Relaxed structures: amorphous As39Ag13Se48

A learned potential made each cell by melting and quenching, and DFT then relaxed it at 0 K.

A cell of the glass, with its volume free (13 Ag, 39 As and 48 Se atoms), relaxed in r2SCAN+rVV10:
100
Lattice="13.7336 0 0 0 13.7336 0 0 0 13.7336" pbc="T T T"
Se 5.137 10.146 0.153
As 2.025 3.114 0.545
As 10.892 13.099 0.531
As 7.587 7.347 0.636
As 5.776 2.662 0.692
Se 2.891 6.986 0.975
Se 3.704 1.478 1.05
Se 8.937 9.266 1.112
Se 6.111 13.093 1.43
Se 1.433 11.229 1.456
Ag 3.686 12.316 1.527
Se 0.473 1.661 1.755
As 11.15 4.66 1.818
Se 5.109 4.236 2.411
Se 9.483 12.418 2.362
Se 13.174 7.736 2.505
Se 6.163 7.634 2.557
As 11.105 2.316 2.742
As 1.804 8.149 2.803
Se 8.669 2.521 2.912
As 7.122 5.445 3.116
Se 1.191 4.593 3.649
As 12.556 5.677 3.699
Se 4.352 10.687 3.798
As 10.559 10.89 3.882
Se 9.882 7.002 4.007
Ag 6.814 12.454 3.984
As 2.581 6.387 4.351
Ag 6.724 9.5 4.352
Se 2.601 0.841 4.548
As 8.339 1.099 4.736
Se 11.826 12.863 4.718
Se 6.086 1.873 4.966
Se 11.642 2.826 5.038
Se 0.805 10.392 5.015
Ag 0.103 1.446 5.124
Se 8.62 11.01 5.264
As 6.282 5.334 5.499
Ag 2.174 3.292 5.822
As 3.138 10.569 5.81
As 13.659 12.313 6.141
As 9.947 6.404 6.23
Se 6.315 7.621 6.327
As 3.038 13.111 6.333
As 13.135 7.792 6.387
Se 8.32 4.553 6.509
As 1.921 7.44 6.5
As 5.496 12.937 6.622
Ag 9.821 2.035 6.924
Se 13.041 5.412 6.894
As 8.495 8.115 7.305
As 6.195 1.475 7.352
As 4.094 2.779 7.735
Se 1.589 5.306 7.665
Se 0.341 1.829 8.001
As 5.58 10.867 8.036
As 11.88 0.691 8.23
Se 10.559 10.685 8.385
As 12.582 11.963 8.422
As 1.897 0.078 8.62
Se 12.551 8.655 8.576
Se 8.847 12.589 8.611
Se 4.755 4.775 8.743
Se 1.86 10.427 8.72
Ag 7.36 4.587 9.134
Se 11.525 4.268 9.24
Se 8.603 2.283 9.384
Se 8.483 7.017 9.425
Se 3.61 1.352 9.664
Se 4.201 8.161 9.799
As 7.223 11.295 9.814
As 3.927 10.573 9.882
Ag 11.199 6.826 10.03
As 1.736 8.076 10.018
Ag 0.579 12.268 10.367
Se 11.675 0.764 10.602
Ag 13.511 4.959 10.589
As 10.407 2.905 10.86
Ag 7.651 8.981 10.89
Ag 8.788 0.131 11.172
Se 6.222 12.857 11.395
Se 1.945 5.831 11.49
As 6.529 5.001 11.639
As 1.112 2.208 12.067
Se 13.432 10.479 12.117
As 1.799 9.288 12.22
Se 1.96 13.647 12.184
Se 4.81 3.525 12.332
Se 10.349 11.636 12.295
Se 11.533 7.816 12.512
As 9.697 9.333 12.543
Ag 10.002 5.843 12.594
Se 5.944 8.177 12.723
Se 8.217 4.138 12.948
As 0.989 7.176 13.269
As 12.822 1.949 13.509
As 6.998 11.628 13.488
Se 12.61 4.375 13.599
As 0.27 12.414 13.6
Se 9.289 0.956 13.655

A cell of the glass, with its volume free (13 Ag, 39 As and 48 Se atoms), relaxed in r2SCAN+rVV10:
100
Lattice="13.6684 0 0 0 13.6684 0 0 0 13.6684" pbc="T T T"
As 1.277 11.098 0.684
As 10.708 10.679 0.844
Se 12.944 13.588 0.844
As 6.915 0.435 0.936
Se 11.134 6.766 1.13
Se 2.539 9.084 1.202
As 0.515 5.653 1.291
As 6.673 5.491 1.716
Ag 10.59 0.631 1.942
Se 4.374 1.07 1.917
Se 13.378 3.568 1.857
Ag 1.386 1.436 1.961
Se 2.917 5.679 1.956
As 9.856 8.667 2.044
Se 9.254 11.949 2.218
As 13.267 11.729 2.341
Ag 4.701 3.633 2.401
As 8.798 4.658 2.796
Se 5.949 7.345 3.053
Se 5.737 11.586 3.166
Se 1.565 12.731 3.406
Se 10.919 2.527 3.698
Se 7.519 2.812 3.663
As 4.345 13.392 3.966
Se 10.926 9.015 4.123
Ag 11.057 11.732 4.149
As 1.981 3.236 4.239
Ag 8.048 8.62 4.164
As 2.386 5.737 4.332
As 0.862 9.145 4.346
As 12.915 1.264 4.382
Se 0.159 6.795 4.356
Se 3.228 8.885 4.627
Ag 5.267 5.418 4.685
As 8.782 6.174 4.817
As 7.382 12.036 4.901
As 9.127 1.837 5.195
Se 4.159 3.071 5.31
Se 10.931 5.357 5.495
Se 6.09 0.341 5.685
Ag 0.795 12.514 5.931
Se 12.017 13.337 5.899
Se 0.356 2.757 5.963
Se 6.653 9.934 5.988
Se 7.354 5.239 6.456
Se 3.221 11.924 6.534
Se 0.183 9.878 6.619
As 2.861 7.984 6.863
As 11.521 7.146 7.043
As 9.229 3.56 7.126
Ag 4.208 4.949 7.276
As 10.038 10.6 7.338
Se 13.477 5.826 7.689
Se 9.007 12.732 7.656
Se 4.978 7.435 7.757
As 8.084 9.159 7.793
As 2.291 10.178 7.881
As 2.762 2.035 8.129
Ag 5.063 13.103 8.05
Se 11.25 1.97 8.254
Se 7.615 2.054 8.283
As 5.904 3.54 8.922
Se 2.229 4.225 8.86
Se 0.671 1.092 9.169
Se 10.437 6.556 9.152
Se 11.267 10.423 9.384
Se 4.949 10.959 9.558
Se 4.549 1.555 9.82
As 12.389 5.331 9.79
Ag 3.529 6.802 9.847
As 7.166 10.208 9.871
As 8.105 12.508 9.862
Se 1.097 7.99 10.009
Se 1.116 12.599 10.014
As 10.907 3.122 10.204
Se 7.39 4.695 10.524
As 10.25 11.909 11.027
As 0.64 2.769 11.128
As 1.775 9.99 11.257
As 6.441 6.733 11.448
As 13.28 6.921 11.621
Se 12.177 1.863 11.843
Ag 12.861 12.714 11.929
Ag 2.75 13.209 11.867
Ag 4.025 3.45 12.013
As 8.484 2.381 12.061
Se 4.297 6.027 12.205
As 9.353 10.023 12.481
Se 1.139 5.374 12.57
Se 13.524 9.97 12.713
As 6.368 12.527 12.709
Se 2.088 1.873 12.774
As 9.798 6.056 12.875
As 3.772 9.456 12.854
Se 6.334 2.397 13.24
Se 9.164 0.392 13.305
Se 7.191 10.403 13.469
Se 4.155 11.865 13.5
Se 9.767 3.737 13.615
As 7.638 6.994 13.628

A cell of the glass, with its volume free (13 Ag, 39 As and 48 Se atoms), relaxed in r2SCAN+rVV10:
100
Lattice="13.7535 0 0 0 13.7535 0 0 0 13.7535" pbc="T T T"
As 9.437 1.248 0.29
As 7.665 6.262 0.284
Se 11.394 7.393 0.721
Se 6.44 11.691 0.682
Se 10.121 12.753 0.72
As 1.237 7.968 0.847
Se 13.606 0.598 0.87
Se 7.1 1.51 0.942
As 5.353 6.721 1.082
As 2.024 1.507 1.174
Se 2.794 9.744 1.206
Se 13.048 11.051 1.156
Se 4.601 4.428 1.407
Ag 12.507 5.011 1.428
Se 10.436 2.953 1.666
As 12.887 8.813 2.018
Ag 8.83 9.074 2.382
As 11.431 12.205 2.719
Se 1.795 6.669 2.845
Se 2.771 13.522 2.761
Se 1.297 3.093 2.972
Se 6.201 9.585 2.976
Ag 1.192 11.226 3.033
Ag 12.423 1.148 3.12
As 5.788 13.58 3.327
As 5.838 7.215 3.544
As 5.111 4.066 3.732
Se 8.089 6.469 3.657
Se 11.271 5.458 3.769
Se 10.6 10.299 3.773
Se 8.059 12.701 3.865
As 6.642 2.108 3.963
As 9.791 3.469 4.051
As 1.316 8.587 4.237
As 1.329 0.56 4.537
As 2.845 3.665 4.742
As 13.455 5.392 4.925
As 6.868 10.958 5.042
Se 11.041 1.861 5.22
Se 5.009 12.461 5.337
Se 3.379 8.855 5.482
Se 1.308 12.051 5.635
Ag 7.682 4.616 5.731
Se 13.316 7.687 5.674
Se 3.032 1.568 5.94
Ag 8.756 0.641 6.031
As 12.729 12.624 6.008
Se 6.562 2.132 6.313
Se 9.293 7.779 6.332
As 6.844 7.953 6.424
As 9.636 11.237 6.887
Se 12.892 4.319 7.006
Se 12.034 10.729 7.305
Se 6.026 5.978 7.361
Se 2.376 6.037 7.678
Se 13.093 0.468 7.841
As 3.112 8.353 7.814
As 9.304 3.71 7.964
Se 1.039 9.59 8.216
As 9.431 9.195 8.322
Se 9.117 13.058 8.295
As 0.057 6.05 8.444
Se 7.03 9.229 8.583
As 2.892 13.244 8.801
Se 4.979 12.144 9.047
Se 9.844 5.772 9.151
Se 7.387 3.091 9.327
As 11.864 12.845 9.386
Ag 6.32 0.591 9.503
As 11.289 2.917 9.464
Ag 7.232 6.744 9.692
Se 3.763 3.875 9.935
As 1.911 11.23 9.853
Se 0.228 4.289 10.081
As 7.955 11.283 10.838
Se 11.1 0.983 10.896
Se 3.876 7.368 10.865
Se 0.051 12.37 10.974
As 2.407 0.69 11.051
Se 4.506 2.001 11.189
As 10.39 4.484 11.153
Ag 1.571 8.405 11.235
Ag 4.261 10.938 11.329
As 9.539 8.433 11.433
As 8.188 3.407 11.569
Se 13.019 9.382 11.644
Se 7.998 13.555 11.61
Se 10.149 10.743 11.666
As 3.388 5.226 11.883
Se 6.845 5.434 11.871
As 0.898 5.663 11.91
As 11.815 7.398 12.063
Ag 12.862 1.954 12.451
As 6.462 10.092 12.652
Se 3.044 12.903 12.772
Ag 1.402 10.797 12.976
Ag 4.272 8.592 13.114
As 6.081 13.682 13.124
Se 0.376 3.944 13.509
As 8.303 8.615 13.627

A cell of the glass, with its volume free (13 Ag, 39 As and 48 Se atoms), relaxed in r2SCAN+rVV10:
100
Lattice="13.6865 0 0 0 13.6865 0 0 0 13.6865" pbc="T T T"
Se 11.866 8.347 0.137
Ag 3.025 0.15 0.323
Se 8.607 7.163 0.277
As 5.898 4.863 0.417
Se 0.887 5.968 0.414
As 3.147 9.761 0.606
Se 1.571 11.602 0.667
Se 4.622 6.907 0.899
Se 8.462 0.687 1.054
As 13.608 2.695 1.188
Se 9.556 4.214 1.494
Se 12.327 13.11 1.599
As 0.01 7.828 1.65
As 7.086 9.797 1.651
Ag 5.66 0.183 1.8
As 4.906 11.095 1.757
Ag 10.792 9.805 2.001
As 10.205 2.005 2.211
As 1.297 4.503 2.297
As 13.456 11.061 2.337
Se 6.666 4.068 2.571
As 0.332 0.814 2.797
Se 11.841 6.807 2.828
Se 3.647 1.605 2.853
As 4.858 7.026 3.288
As 12.813 4.767 3.612
Se 6.867 8.306 3.611
As 9.458 12.618 3.648
As 3.012 8.684 3.683
Se 4.18 10.735 4.012
Se 7.038 12.487 3.968
As 4.749 3.847 4.053
As 8.669 2.312 4.19
Se 9.938 10.375 4.338
Se 0.622 11.659 4.413
Se 12.706 1.82 4.481
Ag 8.263 6.269 4.792
As 4.136 0.435 4.883
Se 9.897 4.227 5.161
As 0.325 8.008 5.249
Se 2.308 4.899 5.517
Ag 12.12 10.961 5.619
As 9.497 0.483 5.686
Se 5.592 2.239 5.679
As 0.021 5.582 5.785
Se 5.863 5.609 5.82
As 2.684 8.019 6.123
Ag 12.215 0.053 6.154
As 7.171 13.438 6.261
Se 2.375 0.424 6.509
As 11.06 7.081 6.821
Se 8.928 8.017 6.759
As 1.005 2.359 7.004
Se 12.756 8.849 7.157
Se 2.631 10.194 7.257
As 9.081 3.695 7.424
As 5.154 10.341 7.552
Se 7.992 11.503 7.566
Se 2.612 4.079 7.843
As 5.974 5.107 8.131
Se 11.751 12.271 8.189
Ag 5.046 2.575 8.355
Se 11.11 2.986 8.396
As 8.38 5.851 8.614
As 0.413 12.775 8.625
Ag 10.029 0.446 8.813
Se 4.704 12.414 8.753
As 4.404 6.903 8.915
Se 7.497 1.173 8.981
As 12.691 4.89 9.047
Se 0.35 1.452 9.163
Se 11.033 6.675 9.262
Se 5.924 8.767 9.262
Ag 1.423 9.667 9.456
As 7.027 12.58 9.554
Se 3.556 1.838 10.377
Ag 2.281 4.165 10.626
Se 8.068 4.916 10.91
Se 0.75 12.168 10.905
Se 0.147 8.006 10.975
Se 4.167 6.011 11.099
Se 10.711 9.903 11.127
Se 13.423 4.453 11.162
Ag 3.349 12.678 11.271
Se 10.131 13.189 11.538
Ag 2.626 8.057 11.576
As 5.28 2.377 11.941
As 9.738 6.189 12.038
As 12.922 9.844 12.165
Se 4.109 10.135 12.157
As 8.836 1.404 12.433
Se 11.036 2.416 12.359
Se 7.485 10.854 12.474
Ag 12.836 13.668 12.551
Se 5.404 0.111 12.758
As 9.785 11.181 12.958
Se 1.128 1.769 13.081
As 6.714 8.528 13.224
As 11.215 4.554 13.449
Se 3.948 3.533 13.663

A cell of the glass, with its volume free (13 Ag, 39 As and 48 Se atoms), relaxed in r2SCAN+rVV10:
100
Lattice="13.7375 0 0 0 13.7375 0 0 0 13.7375" pbc="T T T"
As 0.319 4.223 0.42
As 13.606 10.88 0.622
Se 2.186 2.682 0.855
Ag 8.31 7.807 0.918
Se 11.932 2.586 0.965
As 4.765 9.393 0.987
Se 5.582 4.269 1.123
Ag 10.368 4.587 1.111
As 11.483 9.71 1.174
As 6.25 11.395 1.632
Se 13.339 13.078 1.729
Ag 1.408 7.182 1.872
As 10.215 11.754 1.877
Ag 6.147 1.861 2.146
Se 8.317 10.244 2.13
Se 8.587 1.14 2.416
Se 0.969 9.68 2.412
As 4.728 7.443 2.535
As 7.298 4.779 2.676
Se 10.463 6.59 2.772
Se 4.003 0.641 2.933
Se 0.352 5.097 3.112
As 2.663 2.572 3.268
Se 7.03 7.198 3.253
As 1.216 13.038 3.551
Ag 12.649 9.5 3.943
As 12.46 6.607 3.971
Se 0.555 1.578 4.059
As 3.477 10.59 4.223
As 8.562 13.454 4.288
Se 9.735 3.469 4.357
Se 3.527 8.196 4.483
Se 6.069 3.962 4.613
Se 10.851 0.16 4.972
Se 10.362 9.777 5.02
Se 13.664 12.045 5.303
Ag 4.906 0.409 5.387
As 10.99 5.098 5.689
As 7.046 10.31 5.724
As 7.949 3.336 5.98
Se 4.931 11.5 6.025
Se 7.478 0.902 6.126
As 1.814 10.817 6.163
Se 0.742 8.644 6.303
As 9.281 6.641 6.647
Se 6.366 8.237 6.705
As 2.857 4.3 6.754
Se 10.845 12.634 6.936
As 10.86 8.551 6.955
Ag 0.277 1.995 7.14
Se 0.53 4.661 7.112
Se 2.728 0.771 7.201
Se 11.157 3.892 7.783
Se 3.928 6.199 7.799
As 7.954 11.437 7.764
Se 5.485 2.539 8.184
As 10.308 0.814 8.319
Ag 1.289 12.721 8.405
As 3.123 2.673 8.615
As 0.68 8.886 8.729
As 9.7 9.899 8.744
As 9.768 5.549 8.854
Se 2.96 9.76 8.887
Se 13.22 10.926 9.01
As 6.138 8.565 9.066
Se 12.591 0.926 9.246
As 6.408 4.44 9.334
Se 6.184 10.937 9.297
Ag 0.211 5.286 9.618
Se 11.578 6.832 9.941
Se 8.386 8.185 9.882
As 3.092 6.065 10.048
Se 9.404 13.429 10.269
As 7.223 0.719 10.36
Se 8.043 3.017 10.653
As 12.001 2.813 10.784
As 3.721 8.473 10.789
As 3.97 13.444 11.015
Se 4.919 4.881 11.178
Se 1.623 13.703 11.218
Ag 0.711 11.234 11.321
Se 0.441 3.408 11.538
As 11.229 5.552 12.035
As 0.74 6.966 11.988
Se 1.849 9.111 12.319
Ag 7.986 9.423 12.285
Se 10.622 9.935 12.54
Se 4.733 1.339 12.648
Se 4.153 11.591 12.563
Se 11.937 13.187 12.608
As 10.891 1.637 12.784
As 6.947 0.499 12.853
Se 9.045 5.966 12.903
As 6.544 11.704 12.906
Ag 7.258 3.886 12.987
Se 5.973 8.022 13.23
As 9.847 12.145 13.186
Se 2.304 5.871 13.422
Se 12.538 7.062 13.461
Ag 1.198 0.444 13.725

A cell of the glass, with its volume free (13 Ag, 39 As and 48 Se atoms), relaxed in r2SCAN+rVV10:
100
Lattice="13.6699 0 0 0 13.6699 0 0 0 13.6699" pbc="T T T"
Se 6.771 3.292 0.058
Se 2.425 0.956 0.254
Se 12.026 10.948 0.342
Se 11.972 1.597 0.531
Se 8.356 11.447 0.455
Ag 4.335 2.644 0.817
As 13.508 4.804 0.777
Se 0.267 7.165 0.898
As 0.228 12.342 1
Se 2.084 10.787 1.284
As 9.456 7.749 1.736
Se 3.376 4.918 1.898
Se 11.487 4.944 2.129
As 6.106 6.601 2.078
Ag 7.721 4.585 2.166
Se 7.322 8.667 2.286
As 7.886 12.475 2.61
Se 8.968 2.284 2.718
As 11.33 2.58 2.769
As 1.166 4.707 2.851
As 10.998 9.387 2.933
As 4.102 13.079 3.018
Se 1.024 2.32 3.09
As 5.799 11.164 3.17
As 11.198 13.038 3.257
Se 5.04 1.703 3.41
Se 13.435 12.167 3.363
Se 4.035 7.843 3.722
As 9.585 11.193 3.944
Se 8.931 5.917 4.116
Se 2.107 9.199 4.439
Ag 11.72 6.061 4.704
Se 10.98 8.434 5.143
Se 3.002 12.897 5.135
As 5.799 8.155 5.395
Se 11.438 0.329 5.475
As 1.482 2.207 5.472
As 4.016 2.216 5.539
Se 5.882 10.643 5.492
As 8.915 2.026 5.583
Ag 13.464 8.49 5.745
Se 6.949 3.517 5.765
Se 7.539 13.658 5.775
Se 11.787 3.823 5.889
As 4.043 4.692 5.906
Se 1.631 4.553 6.057
As 8.136 5.514 6.314
As 2.731 10.633 6.252
Se 0.414 11.006 6.554
As 10.898 11.974 6.638
Ag 4.854 0.22 7.021
As 10.194 4.466 7.491
Se 4.758 7.966 7.485
As 8.85 12.923 7.704
Se 1.193 7.61 7.916
Se 9.302 2.353 8.111
As 7.593 10.862 8.226
Se 4.561 4.589 8.303
As 12.669 6.827 8.39
Se 1.983 13.505 8.444
Se 0.173 3.005 8.622
Ag 6.671 6.821 8.724
As 11.355 8.934 8.773
Se 11.799 12.799 8.769
As 4.099 2.307 8.897
As 5.947 12.57 8.939
As 0.388 11.928 9.278
Se 9.448 7.68 9.414
Ag 11.666 1.783 9.541
As 1.743 1.791 9.895
Ag 10.351 5.209 9.961
Ag 1.244 9.38 10.006
As 1.964 5.843 10.125
Se 4.614 10.947 10.067
Se 7.496 5.079 10.453
Se 8.359 11.054 10.573
As 13.217 6.207 10.785
Ag 7.362 0.046 10.869
Se 5.373 2.097 10.867
Se 12.431 9.545 10.921
As 12.628 3.824 11.074
Se 3.038 7.772 11.055
Se 9.838 0.928 11.335
As 6.435 9.777 11.296
Se 13.573 13.168 11.456
As 11.604 11.763 11.782
As 5.669 4.444 11.914
Ag 7.952 7.081 11.989
As 3.443 13.291 12.223
Se 2.441 4.625 12.328
Se 10.673 4.571 12.445
Ag 0.565 2.41 12.701
Se 2.832 10.929 12.725
Ag 12.086 7.623 12.856
As 9.863 2.325 13.211
Se 9.666 8.519 13.156
Se 5.731 13.233 13.156
Se 5.545 6.969 13.453
As 2.881 6.646 13.6
As 6.051 10.891 13.593
